Relaxed point defects in Ca4Bi2O (I4/mmm)

Each is one defect in a periodic cell, named by the atoms that it adds and removes. Nearby atoms may have rearranged, and its site needn't be the most stable one. Unless it was free, the lattice is the bulk crystal's, which may come from another functional.

One interstitial S atom (Bi14Ca28O7S, charge -2), relaxed in r2SCAN+rVV10:
50
Lattice="9.4293 -4.7146 0 2.3573 7.072 -8.2161 2.3573 7.072 8.2161" pbc="T T T"
Ca 6.962 4.727 -8.09
Bi 4.62 4.685 -5.863
Bi 9.443 4.716 -5.877
Ca 7.075 2.342 -5.563
Ca 11.752 2.387 -5.585
Ca 7.068 7.073 -5.52
Ca 9.414 0.01 -2.756
Ca 4.78 4.666 -2.65
Ca 9.457 4.707 -2.651
Ca 4.697 9.439 -2.654
Bi 2.385 7.025 -2.374
Bi 11.768 7.116 -2.376
Bi 7.107 2.326 -2.317
Bi 7.078 7.071 -2.317
Bi 2.681 2.294 -2.15
O 9.461 4.71 -0.2
O 4.689 9.435 -0.199
Ca 9.429 -2.358 -0.129
O 9.427 -0.041 -0.053
Ca 2.4 4.628 -0.08
Ca 11.755 9.512 -0.077
Ca 4.68 11.825 -0.05
O 9.439 -4.673 -0.048
Ca 2.378 0.039 0.042
Ca 7.057 -0.04 0.034
Ca 9.463 2.318 -0.049
O 4.794 4.701 0.007
Ca 7.132 4.716 0.002
Ca 11.79 4.711 -0.041
Ca 4.708 7.055 -0.035
Ca 9.444 7.089 -0.033
Ca 7.017 9.43 0.006
O 9.358 9.439 0.024
Ca 4.825 2.337 0.12
O 4.717 0.001 0.349
Bi 2.372 6.894 2.131
Bi 11.775 7.245 2.134
Bi 2.343 2.365 2.343
Bi 7.162 2.391 2.342
Bi 7.07 7.07 2.269
Ca 9.464 -0.027 2.627
Ca 4.713 4.727 2.655
Ca 9.538 4.707 2.861
Ca 4.6 9.431 2.861
S 11.775 4.718 4.295
Ca 7.075 7.069 5.422
Ca 2.388 7.066 5.459
Ca 7.016 2.399 5.559
Bi 4.695 4.74 5.901
Bi 9.104 4.771 6.076

One interstitial S atom (Bi14Ca28O7S), relaxed in r2SCAN+rVV10:
50
Lattice="9.4293 -4.7146 0 2.3573 7.072 -8.2161 2.3573 7.072 8.2161" pbc="T T T"
Bi 9.401 4.605 -5.915
Bi 4.629 4.742 -5.92
Ca 7.064 7.006 -5.507
Ca 6.772 2.523 -5.296
Ca 2.625 7.249 -5.292
Ca 9.452 -0.132 -3.001
Ca 4.723 4.696 -2.606
Ca 9.446 4.669 -2.644
Ca 4.71 9.425 -2.632
Bi 2.416 2.359 -2.329
Bi 7.062 7.001 -2.299
Bi 11.773 6.977 -2.294
Bi 7.116 2.308 -2.233
Bi 2.353 7.025 -2.216
O 9.385 9.428 -0.329
Ca 11.78 9.528 -0.306
Ca 9.452 -2.395 -0.055
O 4.711 -0.054 -0.078
Ca 2.349 -0.025 -0.083
Ca 7.058 9.413 -0.071
Ca 7.083 -0.073 -0.009
Ca 4.737 2.303 0
Ca 9.433 2.26 0.022
Ca 2.36 4.644 0.006
O 4.741 4.669 -0.013
Ca 7.103 4.681 0.009
Ca 4.726 7.02 0.026
Ca 11.788 4.621 0.101
O 9.44 4.668 0.091
Ca 9.502 7.105 0.079
O 4.719 9.41 0.061
Ca 4.63 11.839 0.057
O 9.427 -0.081 0.212
Bi 2.431 2.31 2.313
Bi 7.026 2.255 2.316
Bi 2.374 6.859 2.322
Bi 7.148 7.022 2.316
Bi 11.771 8.176 2.383
Ca 9.434 -0.091 2.634
Ca 9.312 4.482 2.67
Ca 4.728 4.654 2.684
S 11.793 5.556 2.682
Ca 4.854 9.252 2.684
Ca 6.994 2.293 5.523
Ca 2.409 7.039 5.494
Ca 7.086 7.034 5.558
Bi 9.427 4.761 5.83
Bi 4.688 4.682 5.877
O 2.381 7.081 7.862
Ca 7.044 4.672 8.156

One interstitial S atom (Bi14Ca28O7S, charge -1, atomic moments summing to 0.6 μB), relaxed in r2SCAN+rVV10:
50
Lattice="9.4293 -4.7146 0 2.3573 7.072 -8.2161 2.3573 7.072 8.2161" pbc="T T T"
Ca 6.966 4.715 -8.095
Bi 4.595 4.713 -5.91
Bi 9.467 4.707 -5.932
Ca 7.054 2.344 -5.595
Ca 7.071 7.069 -5.554
Ca 11.776 2.429 -5.524
Ca 4.818 4.794 -2.781
Ca 9.388 0.226 -2.728
Ca 9.42 4.712 -2.667
Ca 4.712 9.434 -2.662
Bi 2.413 7.053 -2.358
Bi 7.022 2.377 -2.327
Bi 7.076 7.076 -2.318
Bi 11.721 7.074 -2.34
Bi 2.874 2.35 -2.247
Ca 9.441 -2.354 -0.389
O 9.432 -0.007 -0.305
O 9.446 4.707 -0.253
O 4.686 9.429 -0.228
Ca 9.437 2.354 -0.05
Ca 2.387 4.682 -0.066
Ca 11.779 4.71 -0.065
Ca 2.37 0.031 -0.009
Ca 7.06 -0.04 -0.009
Ca 7.118 4.724 0.026
Ca 4.711 7.074 -0.005
Ca 9.423 7.067 -0.009
Ca 7.021 9.42 0.016
Ca 11.755 9.468 -0.049
Ca 4.695 11.788 -0.046
Ca 4.813 2.356 0.143
O 9.372 9.417 0.147
O 4.764 4.725 0.176
O 4.712 -0.001 0.312
Bi 11.756 2.278 2.204
Bi 11.796 7.155 2.201
Bi 2.304 2.379 2.287
Bi 7.192 2.367 2.314
Bi 7.071 7.072 2.276
Ca 4.718 4.729 2.626
Ca 9.432 -0.074 2.725
Ca 4.532 9.435 2.931
Ca 9.668 4.706 2.989
S 11.94 4.714 4.943
Ca 7.071 7.013 5.368
Ca 6.986 2.335 5.476
Ca 2.332 6.848 5.494
Bi 4.717 4.693 5.885
Bi 9.025 4.698 6.026
O 2.364 7.085 7.952
